Relaxed crystal structures

LaCoO2 (R-3m), relaxed in r2SCAN+U:
{"group": "R-3m", "cell": {"a": 3.877, "c": 16.847}, "sites": [["Co", "3a", 0, 0, 0], ["La", "3b", 0, 0, 0.5], ["O", "6c", 0, 0, 0.1076]]}

Cs2CoAl2O5 (R-3m), relaxed in r2SCAN+U:
{"group": "R-3m", "cell": {"a": 5.718, "c": 24.086}, "sites": [["Co", "3a", 0, 0, 0], ["O", "6c", 0, 0, 0.0711], ["Al", "6c", 0, 0, 0.1465], ["Cs", "6c", 0, 0, 0.4242], ["O", "9d", 0.5, 0, 0.5]]}

Cs3CoNbO5 (P21/m), relaxed in r2SCAN+U:
{"group": "P2_1/m", "cell": {"a": 7.327, "b": 6.486, "c": 10.501, "beta": 100.24}, "sites": [["Co", "2e", 0.9262, 0.25, 0.0471], ["Nb", "2e", 0.6439, 0.25, 0.2954], ["Cs", "2e", 0.3565, 0.25, 0.9226], ["Cs", "2e", 0.814, 0.25, 0.7194], ["Cs", "2e", 0.2571, 0.25, 0.4933], ["O", "2a", 0, 0, 0], ["O", "2e", 0.7129, 0.25, 0.1286], ["O", "2e", 0.8411, 0.25, 0.4306], ["O", "4f", 0.5044, 0.0177, 0.3066]]}

Ba2CoO3 (C2/c), relaxed in r2SCAN+U:
{"group": "C2/c", "cell": {"a": 11.07, "b": 6.549, "c": 7.004, "beta": 116.42}, "sites": [["Ba", "8f", 0.1618, 0.3409, 0.6917], ["Co", "4e", 0, 0.0969, 0.25], ["O", "4e", 0, 0.3928, 0.25], ["O", "8f", 0.1661, 0.9865, 0.4284]]}

Ba3CoO4 (C2/c), relaxed in r2SCAN+U:
{"group": "C2/c", "cell": {"a": 13.707, "b": 7.858, "c": 7.214, "beta": 129.85}, "sites": [["Ba", "4e", 0, 0.3319, 0.75], ["Ba", "8f", 0.2945, 0.4621, 0.7526], ["Co", "4e", 0, 0.7422, 0.75], ["O", "4c", 0.25, 0.25, 0], ["O", "4e", 0, 0.9847, 0.75], ["O", "8f", 0.1181, 0.6385, 0.7473]]}

Ba4CoO5 (R-3m), relaxed in r2SCAN+U:
{"group": "R-3m", "cell": {"a": 3.981, "c": 46.816}, "sites": [["Co", "3a", 0, 0, 0], ["O", "6c", 0, 0, 0.0371], ["Ba", "6c", 0, 0, 0.3987], ["O", "6c", 0, 0, 0.7659], ["Ba", "6c", 0, 0, 0.1329], ["O", "3b", 0, 0, 0.5]]}

Sr4CoO5 (R-3m), relaxed in r2SCAN+U:
{"group": "R-3m", "cell": {"a": 3.697, "c": 44.613}, "sites": [["Co", "3a", 0, 0, 0], ["O", "6c", 0, 0, 0.039], ["Sr", "6c", 0, 0, 0.4006], ["O", "6c", 0, 0, 0.7672], ["Sr", "6c", 0, 0, 0.1336], ["O", "3b", 0, 0, 0.5]]}

Sr3CoO4 (C2/c), relaxed in r2SCAN+U:
{"group": "C2/c", "cell": {"a": 13.033, "b": 7.483, "c": 6.764, "beta": 130.57}, "sites": [["Sr", "4e", 0, 0.3306, 0.75], ["Sr", "8f", 0.2944, 0.461, 0.7515], ["Co", "4e", 0, 0.7406, 0.75], ["O", "4c", 0.25, 0.25, 0], ["O", "4e", 0, 0.9934, 0.75], ["O", "8f", 0.1238, 0.6322, 0.7475]]}
